Relaxed structures from a DFT study of these cases:
- an O vacancy with added 2 H near the interface of amorphous Al2O3 on amorphous InGaZnO4
- an O vacancy near the interface of amorphous Al2O3 on amorphous InGaZnO4

They can include metastable forms and reference structures, such as a clean host or a free molecule. Learned potentials proposed many of the starting structures, and made any amorphous part.

A periodic cell (Al52Ga20H2In20O157Zn20), relaxed in HSE06:
271
Lattice="11 0 0 0 11 0 0 0 25.6374" pbc="T T T"
Ga 8.373 3.688 0.25
O 7.489 9.332 0.23
O 0.197 9.905 0.217
In 2.654 4.028 0.496
Zn 6.835 0.112 0.641
Zn 3.526 0.591 0.664
H 6.609 6.404 0.682
H 5.287 8.184 0.697
In 9.336 9.018 1.03
O 9.025 5.266 1.064
In 10.976 6.122 1.121
In 3.553 7.642 1.05
O 1.392 7.728 1.094
O 5.897 3.298 1.22
O 3.915 5.532 1.222
Ga 5.74 5.236 1.266
O 3.086 2.275 1.643
O 9.142 2.657 1.609
Zn 0.056 2.876 1.607
O 3.269 9.893 1.634
O 0.415 0.925 1.725
Zn 1.399 9.708 1.811
O 0.978 4.484 2.165
O 5.785 0.307 2.329
O 9.643 7.496 2.521
O 8.787 10.529 2.472
Ga 5.835 2.12 2.588
Zn 8.455 5.764 2.904
Ga 10.344 0.285 3.063
O 6.374 5.574 3.064
O 4.327 7.722 3.069
Ga 2.862 2.037 3.445
Zn 8.875 2.859 3.506
O 0.38 9.716 3.497
In 4.266 9.9 3.477
O 1.072 6.717 3.695
O 7.194 2.04 3.821
O 4.623 2.674 3.904
Ga 10.736 7.962 3.95
Ga 1.358 4.878 3.969
In 7.396 10.905 4.143
O 2.911 0.376 4.171
Zn 5.006 4.684 4.157
Zn 2.896 7.129 4.231
O 9.292 4.555 4.271
O 1.635 3.013 4.356
In 6.032 7.36 4.359
O 6.021 9.411 4.429
O 10.114 1.442 4.476
O 3.202 5.191 4.595
Zn 1.597 10.174 5.017
O 7.898 6.931 5.112
O 2.969 8.83 5.125
Ga 5.686 2.374 5.547
O 8.752 10.071 5.527
O 6.185 4.158 5.634
Zn 0.122 2.957 5.667
O 10.642 8.111 5.746
O 6.567 0.856 5.949
O 0.847 4.909 5.884
In 8.264 5.021 5.986
O 5.04 6.823 6.153
In 2.766 4.043 6.403
In 9.772 0.547 6.494
O 4.11 2.317 6.598
In 8.689 8.243 6.63
Zn 0.295 6.544 6.727
O 0.829 10.74 6.727
In 3.848 8.291 6.942
O 9.722 2.606 7.032
Zn 2.726 0.926 7.103
O 1.476 2.535 7.189
O 4.152 10.384 7.304
Zn 5.643 5.385 7.423
O 9.435 6.306 7.408
O 1.737 7.698 7.62
In 6.371 10.812 7.686
O 7.461 4.459 7.829
O 7.071 8.821 7.845
Ga 0.819 9.31 7.918
O 3.979 4.491 8.022
O 8.438 0.43 8.162
In 8.085 2.566 8.516
O 6.076 1.897 8.649
Ga 4.399 2.712 8.566
O 10.128 9.053 8.641
In 0.245 3.015 8.819
Zn 8.603 5.512 9.043
O 4.194 8.329 9.04
O 3.323 1.164 9.113
Ga 3.882 10.222 9.194
O 5.902 6.112 9.301
O 1.968 9.766 9.354
O 10.963 1.09 9.553
Zn 2.251 7.604 9.594
O 9.454 3.78 9.653
In 6.287 8.136 9.658
O 5.689 10.393 9.802
O 1.663 3.898 10.024
In 9.357 10.936 10
Zn 1.664 0.51 10.143
O 8.33 7.057 10.24
Ga 9.985 7.911 10.152
O 4.511 3.429 10.384
Ga 4.687 5.288 10.383
O 0.483 6.93 10.405
Zn 6.128 1.254 10.554
O 8.079 1.511 10.597
O 3.208 6.425 10.778
Ga 2.86 3.022 11.198
O 9.744 9.379 11.312
In 1.188 5.328 11.612
O 2.176 1.415 11.719
In 9.193 2.848 11.742
O 3.383 9.358 11.858
O 5.434 5.931 12.043
Zn 7.539 6.27 11.976
Ga 4.22 7.515 11.991
O 5.892 8.481 11.957
O 5.25 1.218 12.242
O 10.941 3.698 12.271
O 8.108 4.516 12.403
Zn 4.996 10.33 12.402
O 2.836 4.26 12.525
O 10.127 1.086 12.791
Ga 0.947 1.268 13.065
Ga 9.792 8.94 13.112
O 8.298 7.756 13.218
Ga 2.287 9.112 13.342
Zn 4.35 4.894 13.445
O 0.541 8.281 13.434
O 3.262 7.357 13.526
Ga 5.939 2.036 13.694
O 0.599 5.617 13.655
O 7.788 2.183 13.785
Ga 6.687 8.436 13.765
O 1.539 10.75 13.922
O 5.873 3.837 14.036
Al 0.063 4.001 14.057
Al 7.756 4.055 14.067
O 6.248 10.184 14.074
O 1.011 2.536 14.341
O 9.488 9.938 14.604
Al 0.653 6.986 14.661
In 9.309 1.068 14.79
O 9.446 3.816 14.848
O 7.476 5.576 15.045
O 3.116 9.232 15.119
O 5.748 7.605 15.224
Al 3.648 7.507 15.333
O 5.32 1.449 15.375
O 4.133 5.7 15.356
O 10.207 7.238 15.618
Al 1.952 10.44 15.659
Al 6.189 10.932 15.67
O 3.081 3.408 15.84
Al 5.836 5.684 15.824
O 1.98 6.777 15.758
Al 1.412 2.53 16.086
O 0.674 4.27 16.106
Al 2.455 5.051 16.091
Al 8.644 6.492 16.06
Al 9.835 8.973 16.063
O 7.826 0.321 16.221
O 2.245 1.003 16.312
Al 4.607 2.767 16.407
O 8.192 8.246 16.365
O 0.471 9.665 16.373
O 10.535 1.877 16.46
Al 9.838 3.581 16.666
O 5.757 4.101 16.783
O 5.538 9.755 16.796
Al 6.513 8.216 16.922
O 8.087 2.816 17.246
O 8.943 5.147 17.203
O 3.966 7.666 17.297
O 6.667 6.388 17.361
Al 7.295 4.33 17.62
O 2.729 10.166 17.693
Al 7.908 1.161 17.77
Al 4.191 9.315 17.835
O 4.297 1.935 17.917
O 2.526 5.212 17.859
Al 2.636 1.057 18.135
O 1.543 2.578 18.064
Al 0.984 9.58 18.079
Al 2.731 6.876 18.328
O 10.33 3.514 18.503
O 10.19 9.089 18.549
O 6.493 0.556 18.649
Al 10.895 1.791 18.643
Al 1.168 4.303 18.644
O 1.375 7.949 18.567
O 9.333 0.814 18.747
O 6.733 8.496 18.704
O 0.874 0.199 18.835
O 0.134 5.74 18.927
Al 7.213 6.789 19.135
Al 9.467 5.044 19.221
O 7.469 4.748 19.332
O 8.949 6.831 19.322
Al 10.699 7.436 19.279
Al 5.114 1.525 19.453
O 4.547 9.365 19.622
Al 9.485 10.3 19.64
Al 6.388 9.97 19.782
O 3.342 0.902 19.873
O 3.464 6.733 19.933
O 1.936 4.229 20.34
O 5.943 6.401 20.328
O 0.466 1.913 20.444
O 5.94 2.844 20.449
O 7.999 10.179 20.493
Al 0.977 0.189 20.716
Al 4.845 7.782 20.696
Al 6.17 4.659 20.784
O 5.578 0.371 20.871
O 2.091 9.748 20.869
Al 3.761 10.505 20.928
O 9.761 4.701 20.951
O 0.098 7.477 21.005
Al 2.96 5.491 21.076
O 10.448 10.359 21.066
O 6.206 8.796 21.412
Al 1.321 2.999 21.465
Al 6.614 1.689 21.755
O 4.399 4.654 21.764
Al 0.054 5.77 21.804
Al 1.653 8.157 21.776
O 3.645 8.148 22.011
O 1.812 6.284 22.146
Al 7.585 9.628 22.126
O 8.227 2.402 22.22
O 7.169 4.928 22.286
Al 8.853 4.221 22.408
O 0.988 0.46 22.52
O 2.692 2.444 22.512
O 0.482 3.992 22.617
O 3.851 10.943 22.727
Al 4.149 3.329 22.925
Al 10.588 10.23 22.852
O 7.091 0.182 22.963
O 9.042 9.057 22.97
O 5.551 2.243 23.1
O 9.793 5.923 23.085
Al 2.447 0.832 23.302
O 0.735 8.85 23.256
Al 5.385 0.043 23.659
Al 4.168 8.108 23.655
Al 8.633 1.641 23.806
Al 6.62 5.722 23.795
Al 9.3 7.453 23.752
O 9.974 0.503 24.127
O 5.232 6.767 24.099
O 5.443 9.306 24.087
O 9.349 3.494 24.159
O 7.646 7.114 24.236
Al 0.127 3.886 24.303
O 4.121 3.515 24.678
O 2.814 8.191 24.734
O 6.789 4.33 24.875
O 2.119 0.5 24.957
Al 5.802 2.698 25.017
Al 1.02 8.432 25
Al 6.409 8.139 25.067
O 5.186 0.873 25.24
O 7.529 1.861 25.195
O 1.036 5.092 25.202
O 10.285 7.641 25.218
O 0.564 2.53 25.318
Al 0.401 0.723 25.47

A periodic cell (Al52Ga20H2In20O157Zn20, charge +1, net moment 1 μB), relaxed in HSE06:
271
Lattice="11 0 0 0 11 0 0 0 25.6374" pbc="T T T"
O 7.498 9.347 0.201
O 0.19 9.907 0.199
Ga 8.419 3.652 0.26
In 2.619 4.006 0.479
Zn 6.76 0.059 0.664
Zn 3.508 0.575 0.664
H 5.67 7.708 0.836
H 6.222 6.877 0.868
In 9.347 9.012 1.034
O 8.984 5.257 1.071
O 3.941 5.522 1.111
In 10.945 6.104 1.11
In 3.463 7.6 1.074
O 1.349 7.723 1.092
O 5.805 3.176 1.23
Ga 5.745 5.09 1.167
O 3.043 2.257 1.632
O 9.175 2.625 1.613
Zn 0.087 2.848 1.629
O 3.289 9.833 1.594
O 0.419 0.893 1.721
Zn 1.403 9.76 1.799
O 0.988 4.481 2.144
O 5.736 0.238 2.329
O 9.657 7.473 2.507
O 8.786 10.498 2.471
Ga 5.821 2.04 2.619
O 6.384 5.522 2.931
Zn 8.472 5.749 2.94
O 4.347 7.685 3.01
Ga 10.341 0.26 3.07
Ga 2.845 2.017 3.439
Zn 8.883 2.82 3.51
O 0.391 9.698 3.485
In 4.267 9.87 3.468
O 1.113 6.705 3.673
O 7.218 1.965 3.784
O 4.613 2.626 3.91
Ga 10.769 7.938 3.926
Ga 1.372 4.865 3.954
O 2.887 0.337 4.11
Zn 5.037 4.637 4.099
Zn 2.936 7.091 4.247
In 7.41 10.86 4.169
O 1.613 2.997 4.336
O 9.319 4.512 4.27
In 6.036 7.315 4.335
O 6.032 9.36 4.4
O 10.117 1.412 4.479
O 3.232 5.152 4.552
Zn 1.607 10.144 5.019
O 7.904 6.867 5.05
O 3.002 8.809 5.093
O 8.763 10.053 5.545
Ga 5.66 2.351 5.572
O 6.208 4.124 5.579
Zn 0.115 2.964 5.667
O 10.638 8.082 5.717
O 6.54 0.826 5.935
O 0.872 4.916 5.867
In 8.284 4.97 5.986
O 5.031 6.801 6.123
In 2.77 4.039 6.398
In 9.786 0.539 6.508
O 4.089 2.303 6.602
In 8.688 8.208 6.604
Zn 0.304 6.542 6.725
O 0.845 10.727 6.723
In 3.865 8.289 6.936
O 9.699 2.612 7.011
Zn 2.699 0.922 7.133
O 1.461 2.543 7.189
O 4.144 10.378 7.299
Zn 5.647 5.391 7.425
O 9.431 6.286 7.386
O 1.747 7.702 7.608
In 6.38 10.796 7.687
O 7.444 4.454 7.818
O 7.064 8.791 7.814
Ga 0.828 9.309 7.935
O 3.991 4.486 8.003
O 8.44 0.424 8.163
In 8.083 2.562 8.519
O 6.075 1.891 8.639
Ga 4.399 2.711 8.573
O 10.135 9.045 8.639
In 0.245 3.023 8.833
Zn 8.588 5.514 9.037
O 4.203 8.32 9.031
O 3.326 1.16 9.117
Ga 3.888 10.213 9.193
O 5.91 6.109 9.302
O 1.977 9.763 9.364
O 10.972 1.078 9.522
O 9.447 3.784 9.645
Zn 2.261 7.594 9.588
In 6.299 8.133 9.655
O 5.703 10.383 9.785
O 1.668 3.907 10.025
In 9.364 10.941 10.009
Zn 1.668 0.507 10.153
O 8.335 7.061 10.236
Ga 9.992 7.915 10.158
O 4.513 3.434 10.382
Ga 4.701 5.292 10.399
O 0.491 6.931 10.402
Zn 6.132 1.243 10.55
O 8.082 1.515 10.594
O 3.219 6.429 10.782
Ga 2.862 3.031 11.2
O 9.748 9.382 11.318
In 1.194 5.337 11.618
O 2.17 1.427 11.719
In 9.181 2.855 11.753
O 3.391 9.367 11.856
Zn 7.547 6.283 11.983
Ga 4.227 7.523 11.995
O 5.899 8.486 11.961
O 5.441 5.937 12.052
O 5.259 1.22 12.239
O 10.935 3.709 12.267
O 8.109 4.528 12.414
Zn 4.997 10.335 12.421
O 2.841 4.267 12.527
O 10.124 1.093 12.79
Ga 0.944 1.282 13.066
Ga 9.796 8.95 13.124
O 8.304 7.763 13.228
Ga 2.29 9.118 13.337
O 0.545 8.287 13.436
Zn 4.351 4.902 13.454
O 3.265 7.369 13.528
Ga 5.943 2.043 13.691
O 0.609 5.621 13.666
O 7.794 2.194 13.787
Ga 6.691 8.441 13.771
O 1.539 10.76 13.911
O 5.873 3.842 14.043
Al 0.054 4.01 14.05
Al 7.753 4.067 14.077
O 6.249 10.189 14.08
O 0.999 2.547 14.347
O 9.492 9.943 14.622
Al 0.658 6.995 14.667
In 9.309 1.071 14.795
O 9.447 3.835 14.858
O 7.475 5.585 15.062
O 3.122 9.247 15.12
O 5.751 7.616 15.235
Al 3.65 7.521 15.336
O 5.319 1.457 15.373
O 4.133 5.713 15.361
O 10.214 7.246 15.628
Al 1.951 10.454 15.642
Al 6.187 10.941 15.673
O 3.079 3.418 15.84
Al 5.833 5.699 15.836
O 1.984 6.791 15.768
Al 1.413 2.541 16.09
O 0.677 4.279 16.138
Al 2.458 5.064 16.098
Al 8.653 6.5 16.063
Al 9.841 8.98 16.087
O 7.82 0.337 16.227
O 2.243 1.01 16.312
Al 4.608 2.779 16.401
O 8.195 8.248 16.383
O 0.488 9.67 16.37
O 10.533 1.886 16.471
Al 9.839 3.594 16.672
O 5.752 4.113 16.788
O 5.548 9.768 16.811
Al 6.514 8.222 16.933
O 8.942 5.162 17.22
O 8.084 2.836 17.259
O 3.972 7.683 17.306
O 6.653 6.395 17.383
Al 7.286 4.349 17.629
O 2.742 10.185 17.717
Al 7.904 1.179 17.771
Al 4.199 9.329 17.845
O 4.299 1.95 17.915
O 2.537 5.224 17.868
Al 2.644 1.068 18.131
O 1.547 2.58 18.07
Al 1.001 9.589 18.074
Al 2.743 6.888 18.335
O 10.334 3.525 18.507
O 10.189 9.093 18.523
Al 10.894 1.798 18.631
Al 1.169 4.312 18.629
O 1.385 7.961 18.582
O 6.49 0.578 18.663
O 9.329 0.825 18.744
O 6.723 8.505 18.724
O 0.864 0.199 18.84
O 0.14 5.751 18.937
Al 7.214 6.799 19.148
Al 9.469 5.057 19.21
O 7.454 4.766 19.348
O 8.951 6.844 19.326
Al 10.7 7.448 19.271
Al 5.107 1.545 19.453
O 4.557 9.386 19.644
Al 9.495 10.306 19.619
Al 6.389 9.996 19.776
O 3.356 0.917 19.877
O 3.49 6.745 19.941
O 1.939 4.237 20.337
O 0.459 1.915 20.443
O 5.973 6.43 20.387
O 5.926 2.873 20.457
O 8.005 10.189 20.473
Al 0.962 0.194 20.714
Al 4.857 7.804 20.717
Al 6.175 4.679 20.802
O 5.599 0.396 20.897
O 9.745 4.712 20.942
O 2.087 9.761 20.876
Al 3.75 10.517 20.927
O 0.091 7.494 21.001
Al 2.965 5.497 21.07
O 10.439 10.354 21.063
Al 1.313 3.008 21.453
O 6.205 8.83 21.467
Al 6.619 1.729 21.727
O 4.401 4.667 21.785
Al 0.054 5.777 21.775
Al 1.646 8.162 21.765
O 3.642 8.164 22.026
O 1.81 6.291 22.131
Al 7.614 9.661 22.103
O 8.229 2.415 22.207
Al 8.872 4.227 22.413
O 7.152 4.894 22.355
O 0.971 0.459 22.525
O 2.68 2.447 22.506
O 0.458 3.988 22.605
O 3.839 10.955 22.726
Al 10.589 10.233 22.849
Al 4.141 3.32 22.914
O 7.144 0.21 22.997
O 9.042 9.066 22.97
O 5.544 2.214 23.105
O 9.806 5.935 23.063
Al 2.43 0.839 23.299
O 0.732 8.842 23.26
Al 5.385 0.117 23.624
Al 9.337 7.461 23.727
Al 4.153 8.168 23.667
Al 8.56 1.577 23.769
Al 6.617 5.757 23.809
O 9.946 0.506 24.125
O 5.279 6.871 24.121
O 5.407 9.381 24.136
O 9.322 3.549 24.165
O 7.688 7.11 24.243
Al 0.109 3.892 24.293
O 4.109 3.493 24.669
O 2.817 8.193 24.764
Al 6.484 8.219 24.923
O 2.108 0.505 24.954
Al 1.003 8.431 25.005
Al 5.75 2.666 25.06
O 6.673 4.504 25.084
O 5.185 0.866 25.248
O 7.504 1.964 25.166
O 1.022 5.098 25.187
O 10.275 7.64 25.216
O 0.546 2.535 25.312
Al 0.38 0.727 25.457
